Relaxed point defects in Sb16Se21S3 (P-1)

Each is one defect in a periodic cell, named by the atoms that it adds and removes. Nearby atoms may have rearranged, and its site needn't be the most stable one. Unless it was free, the lattice is the bulk crystal's, which may come from another functional.

One interstitial Co atom (CoS6Sb32Se42, charge +3, atomic moments summing to 1.9 μB), relaxed in r2SCAN+rVV10:
81
Lattice="14.0461 -0.0598 -0.0015 -5.0119 13.1232 -0.0068 4.5357 6.5214 11.9805" pbc="T T T"
S 2.868 1.626 0.412
Sb -1.454 4.514 0.439
Sb 0.816 7.83 0.377
Sb 3.116 11.135 0.353
Sb 10.431 1.279 0.45
Se 9.74 11.328 0.564
Se 5.104 4.863 0.711
Se 7.389 8.167 0.746
Sb 0.623 0.835 1.117
Se 0.865 10.272 1.536
Se 3.124 13.564 1.547
Se 10.264 3.692 1.572
Se -1.475 6.963 1.564
Sb 2.419 4.371 1.775
Sb 4.735 7.564 1.807
Sb 6.937 10.808 1.78
Se 4.372 10.276 2.549
Se 2.059 6.94 2.571
Se 13.772 3.663 2.711
Se 6.635 13.609 2.699
Se 5.679 2.006 3.399
Co 8.786 14.45 3.373
Se 7.975 5.37 3.456
S 10.323 8.641 3.532
Se -1.508 11.938 3.558
Sb 8.322 2.75 4.183
Sb 1.138 12.463 4.236
Sb 10.666 6.013 4.283
Sb 12.846 9.19 4.278
Se 8.987 12.277 4.392
Se -3.176 15.159 4.35
Se 4.413 5.28 4.514
Se 6.749 8.651 4.467
Se 1.536 9.758 5.303
Se 3.874 13.11 5.331
Se 10.916 3.361 5.399
S 13.111 6.563 5.436
Sb 6.666 6.246 5.601
Sb 9.098 9.233 5.599
Sb -0.267 16.022 5.649
Sb 11.194 12.853 5.684
Sb 2.336 6.789 6.322
Sb 4.555 10.196 6.316
Sb 14.142 3.526 6.436
Sb 6.857 13.402 6.441
S 0.413 13.021 6.544
Se 9.574 6.752 6.589
Se 2.248 16.43 6.557
Se 12.038 9.854 6.67
Se 4.511 7.744 7.492
Se 16.355 4.382 7.606
Se 6.797 11.013 7.559
Se 9.123 14.285 7.627
Sb 12.468 7.216 7.722
Sb 0.741 10.402 7.692
Sb 2.819 13.535 7.655
Sb 5.351 16.833 7.914
S 3.253 11.034 8.345
Se 15.056 7.674 8.474
Se 5.558 14.28 8.605
Se 7.821 17.57 8.581
Se 6.944 6.017 9.427
Se 9.25 9.338 9.51
Se 11.425 12.64 9.54
Se -0.34 15.825 9.516
Sb 6.647 8.726 10.058
Sb -0.702 18.456 10.112
Sb 8.834 12.011 10.289
Sb 11.048 15.287 10.333
Se 10.517 6.035 10.43
Se 12.769 9.302 10.449
Se 15.025 12.491 10.423
Se 3.224 15.864 10.448
Se 3.848 8.187 11.105
Se 6.055 11.405 11.371
Se 8.354 14.713 11.426
S 10.768 17.959 11.494
Sb 15.107 14.833 11.649
Sb 3.284 18.263 11.604
Sb 10.609 8.392 11.66
Sb 12.77 11.686 11.658

One interstitial Co atom (CoS6Sb32Se42, charge +1, atomic moments summing to 1.9 μB), loosely relaxed in r2SCAN+rVV10:
81
Lattice="14.0461 -0.0598 -0.0015 -5.0119 13.1232 -0.0068 4.5357 6.5214 11.9805" pbc="T T T"
Sb 3.091 11.142 0.341
S 2.898 1.619 0.411
Sb 0.812 7.843 0.363
Sb 10.407 1.256 0.465
Sb -1.443 4.542 0.467
Se 9.75 11.3 0.571
Se 5.152 4.845 0.679
Se 7.426 8.132 0.717
Sb 0.677 0.805 1.237
Se -1.486 7.027 1.54
Se 0.856 10.279 1.526
Se 3.061 13.559 1.526
Se 10.303 3.665 1.603
Sb 2.316 4.376 1.834
Sb 4.789 7.551 1.768
Sb 6.925 10.926 1.835
Se 4.367 10.271 2.523
Se 2.071 6.971 2.552
Se 13.798 3.738 2.703
Se 6.573 13.548 2.667
Se 5.664 2.013 3.427
Co 8.755 14.482 3.364
Se 7.968 5.366 3.454
Se -1.531 11.942 3.539
S 10.316 8.66 3.57
Sb 8.307 2.744 4.212
Sb 1.115 12.477 4.235
Sb 10.653 6.002 4.307
Sb 12.825 9.19 4.281
Se 4.421 5.305 4.496
Se 6.743 8.638 4.458
Se 9.002 12.135 4.482
Se -3.027 15.193 4.468
Se 10.969 3.323 5.341
Se 1.541 9.763 5.316
Se 3.857 13.093 5.323
S 13.12 6.567 5.43
Sb 6.706 6.226 5.628
Sb 9.053 9.346 5.606
Sb -0.412 16.04 5.635
Sb 11.211 12.816 5.705
Sb 2.328 6.812 6.34
Sb 4.536 10.196 6.326
Sb 14.221 3.489 6.36
Sb 6.915 13.355 6.368
S 0.409 13.025 6.545
Se 9.602 6.718 6.597
Se 2.285 16.413 6.565
Se 12.026 9.837 6.675
Se 4.507 7.749 7.509
Se 16.374 4.403 7.627
Se 6.785 11 7.572
Se 9.115 14.284 7.621
Sb 12.458 7.16 7.729
Sb 0.717 10.43 7.688
Sb 2.855 13.591 7.657
Sb 5.344 16.836 7.838
S 3.24 11.051 8.338
Se 15.049 7.684 8.485
Se 5.576 14.275 8.54
Se 7.83 17.547 8.522
Se 6.932 6.022 9.419
Se 9.222 9.325 9.487
Se 11.442 12.622 9.488
Se -0.339 15.851 9.498
Sb 6.62 8.713 10.093
Sb -0.723 18.475 10.157
Sb 8.845 11.992 10.287
Sb 11.077 15.269 10.332
Se 10.505 6.028 10.405
Se 12.749 9.309 10.447
Se 15.013 12.498 10.421
Se 3.225 15.873 10.421
Se 3.886 8.159 11.205
Se 6.081 11.42 11.38
Se 8.371 14.706 11.408
S 10.78 17.932 11.494
Sb 10.586 8.402 11.637
Sb 15.096 14.844 11.627
Sb 3.266 18.272 11.578
Sb 12.716 11.72 11.654

One interstitial Co atom (CoS6Sb32Se42, charge -1), loosely relaxed in r2SCAN+rVV10:
81
Lattice="14.0461 -0.0598 -0.0015 -5.0119 13.1232 -0.0068 4.5357 6.5214 11.9805" pbc="T T T"
Sb 10.367 1.297 0.321
Sb -1.329 4.512 0.27
Sb 0.783 7.808 0.345
S 2.92 1.596 0.43
Sb 3.037 11.168 0.361
Co 1.05 2.899 0.62
Se 5.003 4.832 0.657
Se 7.4 8.126 0.693
Se 9.684 11.551 0.683
Se 10.291 3.651 1.487
Se -1.47 7.058 1.533
Se 0.833 10.277 1.519
Se 3.085 13.568 1.526
Sb 7.003 10.859 1.74
Sb 4.673 7.598 1.772
Sb 2.568 4.16 2.094
Sb 9.409 14.104 2.1
Se 2.059 6.873 2.497
Se 4.356 10.278 2.507
Se 6.707 13.568 2.457
Se 13.845 3.691 2.618
Se 5.759 2.05 3.466
Se 8.034 5.35 3.505
Se -1.501 11.878 3.482
S 10.31 8.552 3.641
Sb 8.394 2.711 4.178
Sb 12.827 9.097 4.244
Sb 1.131 12.467 4.186
Sb 10.676 5.975 4.288
Se 6.786 8.589 4.43
Se 4.515 5.313 4.504
Se 9.051 11.822 4.479
Se -2.768 15.194 4.48
Se 11.101 3.232 5.342
Se 1.556 9.748 5.275
Se 3.876 13.032 5.28
S 13.211 6.552 5.434
Sb 11.282 12.696 5.646
Sb 6.736 6.235 5.691
Sb 9.013 9.417 5.676
Sb -0.469 16.027 5.652
Sb 2.345 6.802 6.312
Sb 4.544 10.155 6.265
Sb 6.869 13.384 6.295
Sb 14.153 3.525 6.372
S 0.385 13.028 6.475
Se 12.043 9.811 6.635
Se 2.52 16.355 6.592
Se 9.75 6.521 6.659
Se 4.561 7.711 7.451
Se 6.821 10.976 7.456
Se 9.121 14.253 7.513
Se 16.399 4.378 7.571
Sb 2.923 13.612 7.626
Sb 12.461 7.116 7.72
Sb 0.762 10.427 7.657
Sb 5.225 16.896 7.734
S 3.267 11.02 8.277
Se 15.096 7.694 8.445
Se 5.558 14.235 8.456
Se 7.836 17.547 8.495
Se 6.833 6.014 9.422
Se 9.204 9.404 9.403
Se 11.391 12.628 9.518
Se -0.36 15.963 9.541
Sb 6.466 8.785 10.187
Sb 8.749 12.008 10.24
Sb 11.084 15.3 10.308
Sb -0.784 18.623 10.289
Se 10.435 6.061 10.405
Se 12.733 9.306 10.408
Se 14.971 12.596 10.384
Se 3.203 15.885 10.427
Se 3.77 8.373 11.201
Se 5.903 11.478 11.195
Se 8.353 14.731 11.383
S 10.747 17.91 11.462
Sb 10.414 8.496 11.562
Sb 12.79 11.669 11.621
Sb 3.139 18.35 11.556
Sb 15.072 14.943 11.664

One interstitial Co atom (CoS6Sb32Se42, atomic moments summing to 1.1 μB), loosely relaxed in r2SCAN+rVV10:
81
Lattice="14.0461 -0.0598 -0.0015 -5.0119 13.1232 -0.0068 4.5357 6.5214 11.9805" pbc="T T T"
Co 1.429 2.922 0.188
Sb -1.596 4.666 0.266
Sb 3.008 11.18 0.348
Sb 10.285 1.301 0.361
Sb 0.915 7.673 0.391
Se 5.104 4.887 0.564
Se 7.406 8.11 0.654
Se 9.728 11.342 0.652
S 3.123 1.592 0.812
Se 10.31 3.69 1.546
Se 0.84 10.293 1.52
Se -1.455 6.943 1.573
Se 3.079 13.582 1.57
Sb 6.98 10.748 1.692
Sb 4.589 7.611 1.827
Sb 9.092 14.016 1.886
Sb 2.96 3.857 1.955
Se -0.003 3.643 2.27
Se 4.352 10.274 2.503
Se 6.543 13.486 2.534
Se 2.1 6.852 2.554
Se 5.745 2.069 3.51
Se 7.99 5.351 3.496
Se -1.512 11.909 3.498
S 10.304 8.596 3.611
Sb 8.339 2.723 4.238
Sb 1.099 12.452 4.24
Sb 10.658 6.002 4.321
Sb 12.818 9.151 4.277
Se 6.753 8.601 4.441
Se 9.042 11.902 4.448
Se 4.477 5.331 4.531
Se -2.819 15.238 4.48
Se 1.522 9.766 5.295
Se 3.863 13.049 5.32
Se 11.076 3.289 5.36
S 13.158 6.581 5.446
Sb 9.008 9.442 5.619
Sb 6.753 6.226 5.681
Sb 11.243 12.746 5.655
Sb -0.533 16.045 5.682
Sb 2.327 6.806 6.321
Sb 4.511 10.172 6.313
Sb 6.838 13.447 6.281
Sb 14.138 3.56 6.359
S 0.384 13.039 6.532
Se 2.491 16.369 6.641
Se 9.692 6.592 6.662
Se 12.02 9.843 6.654
Se 6.819 11.032 7.419
Se 4.5 7.728 7.523
Se 9.103 14.294 7.509
Se 16.378 4.391 7.581
Sb 0.718 10.443 7.684
Sb 2.897 13.613 7.66
Sb 12.458 7.13 7.75
Sb 5.219 16.913 7.766
S 3.244 11.02 8.33
Se 15.069 7.704 8.465
Se 5.559 14.28 8.476
Se 7.829 17.574 8.505
Se 11.427 12.648 9.446
Se 9.15 9.353 9.453
Se -0.325 15.891 9.467
Se 6.94 6.109 9.556
Sb 6.55 8.774 9.811
Sb 8.583 12.061 10.226
Sb 11.137 15.26 10.245
Sb -0.715 18.571 10.294
Se 12.709 9.304 10.419
Se 15.025 12.566 10.41
Se 3.182 15.936 10.436
Se 10.467 6.054 10.469
Se 5.99 11.574 11.072
Se 3.947 8.141 11.393
Se 8.326 14.726 11.387
S 10.775 17.93 11.437
Sb 12.736 11.71 11.523
Sb 15.005 14.992 11.644
Sb 10.359 8.477 11.655
Sb 3.266 18.266 11.702

One interstitial Co atom (CoS6Sb32Se42, charge +2, atomic moments summing to 1 μB), loosely relaxed in r2SCAN+rVV10:
81
Lattice="14.0461 -0.0598 -0.0015 -5.0119 13.1232 -0.0068 4.5357 6.5214 11.9805" pbc="T T T"
Sb 10.415 1.286 0.447
S 2.894 1.632 0.415
Sb -1.47 4.525 0.438
Sb 0.826 7.833 0.383
Sb 3.118 11.13 0.357
Se 9.742 11.3 0.565
Se 5.14 4.852 0.69
Se 7.415 8.144 0.728
Sb 0.67 0.804 1.181
Se 0.867 10.278 1.538
Se 3.099 13.567 1.534
Se 10.266 3.69 1.582
Se -1.481 6.981 1.55
Sb 2.322 4.362 1.821
Sb 4.791 7.543 1.778
Sb 6.931 10.922 1.827
Se 4.381 10.28 2.545
Se 2.063 6.946 2.573
Se 13.757 3.672 2.704
Se 6.616 13.615 2.681
Co 8.799 14.456 3.338
Se 5.675 2.005 3.406
Se 7.975 5.364 3.462
S 10.324 8.64 3.54
Se -1.52 11.942 3.548
Sb 8.321 2.743 4.184
Sb 1.133 12.46 4.239
Sb 10.679 6.004 4.291
Sb 12.846 9.199 4.28
Se 8.953 12.282 4.406
Se -3.175 15.194 4.382
Se 4.423 5.283 4.51
Se 6.751 8.637 4.461
Se 1.529 9.762 5.311
Se 3.861 13.1 5.33
Se 10.926 3.349 5.384
S 13.115 6.565 5.435
Sb 6.672 6.241 5.611
Sb 9.093 9.234 5.602
Sb -0.28 16.025 5.65
Sb 11.167 12.864 5.667
Sb 2.344 6.787 6.328
Sb 4.556 10.195 6.319
Sb 14.185 3.503 6.381
Sb 6.891 13.381 6.394
S 0.413 13.019 6.548
Se 9.581 6.75 6.588
Se 2.245 16.42 6.554
Se 12.037 9.844 6.674
Se 4.513 7.744 7.501
Se 16.363 4.386 7.609
Se 6.794 11.008 7.558
Se 9.114 14.288 7.622
Sb 12.474 7.191 7.733
Sb 0.726 10.408 7.697
Sb 2.829 13.539 7.663
Sb 5.374 16.818 7.906
S 3.248 11.033 8.344
Se 15.056 7.675 8.476
Se 5.574 14.268 8.586
Se 7.837 17.553 8.566
Se 6.94 6.021 9.426
Se 9.232 9.333 9.5
Se 11.426 12.637 9.495
Se -0.34 15.84 9.507
Sb 6.632 8.718 10.086
Sb -0.711 18.471 10.141
Sb 8.838 12 10.291
Sb 11.064 15.283 10.339
Se 10.512 6.027 10.421
Se 12.754 9.309 10.449
Se 15.014 12.495 10.426
Se 3.231 15.871 10.439
Se 3.867 8.168 11.166
Se 6.057 11.417 11.383
Se 8.363 14.712 11.425
S 10.772 17.955 11.502
Sb 10.603 8.39 11.648
Sb 15.108 14.837 11.636
Sb 3.276 18.267 11.594
Sb 12.703 11.727 11.652

One interstitial Co atom (CoS6Sb32Se42, charge +4, atomic moments summing to 0.8 μB), relaxed in r2SCAN+rVV10:
81
Lattice="14.0461 -0.0598 -0.0015 -5.0119 13.1232 -0.0068 4.5357 6.5214 11.9805" pbc="T T T"
Sb 3.111 11.125 0.349
Sb 10.382 1.304 0.374
Sb -1.495 4.556 0.356
Sb 0.833 7.838 0.379
S 2.786 1.622 0.48
Se 9.721 11.399 0.612
Se 5.106 4.859 0.741
Se 7.395 8.188 0.775
Sb 0.537 0.876 1.07
Se 0.867 10.277 1.541
Se 10.286 3.686 1.577
Se -1.465 6.948 1.568
Se 3.134 13.562 1.55
Sb 2.376 4.394 1.764
Sb 4.76 7.566 1.828
Sb 6.899 10.881 1.775
Se 13.757 3.602 2.632
Se 2.052 6.943 2.581
Se 4.37 10.292 2.556
Se 6.658 13.65 2.634
Co 8.822 14.434 3.234
Se 5.696 1.995 3.407
Se 7.978 5.36 3.457
S 10.344 8.617 3.539
Se -1.497 11.93 3.532
Sb 8.314 2.746 4.198
Sb 1.14 12.443 4.246
Sb 10.674 6.006 4.295
Sb 12.871 9.187 4.285
Se 8.987 12.322 4.316
Se -3.206 15.15 4.286
Se 4.416 5.278 4.512
Se 6.747 8.646 4.466
Se 1.548 9.751 5.315
Se 3.894 13.097 5.337
Se 10.962 3.324 5.412
S 13.117 6.557 5.441
Sb 6.672 6.241 5.602
Sb 9.098 9.228 5.589
Sb 11.187 12.86 5.635
Sb -0.271 16.022 5.643
Sb 2.346 6.773 6.334
Sb 4.568 10.186 6.334
Sb 14.147 3.516 6.437
Sb 6.859 13.389 6.447
Se 9.579 6.757 6.594
S 0.429 13.016 6.551
Se 2.24 16.419 6.567
Se 12.045 9.842 6.672
Se 4.519 7.731 7.508
Se 16.38 4.362 7.601
Se 6.823 10.99 7.555
Se 9.136 14.268 7.615
Sb 12.469 7.207 7.727
Sb 0.743 10.396 7.698
Sb 2.831 13.531 7.661
Sb 5.375 16.816 7.91
S 3.256 11.028 8.357
Se 15.058 7.67 8.481
Se 5.576 14.268 8.614
Se 7.836 17.557 8.591
Se 6.951 6.02 9.448
Se 9.233 9.318 9.559
Se 11.412 12.651 9.57
Se -0.329 15.842 9.556
Sb 6.644 8.715 10.066
Sb -0.698 18.459 10.104
Sb 8.816 12.003 10.318
Se 10.523 6.027 10.435
Se 15.012 12.517 10.446
Sb 11.043 15.316 10.363
Se 3.23 15.864 10.448
Se 12.752 9.305 10.474
Se 3.8 8.212 11.054
Se 6.041 11.432 11.355
Se 8.364 14.709 11.443
S 10.742 17.972 11.473
Sb 3.303 18.25 11.618
Sb 10.622 8.361 11.706
Sb 12.744 11.701 11.683
Sb 15.136 14.842 11.69
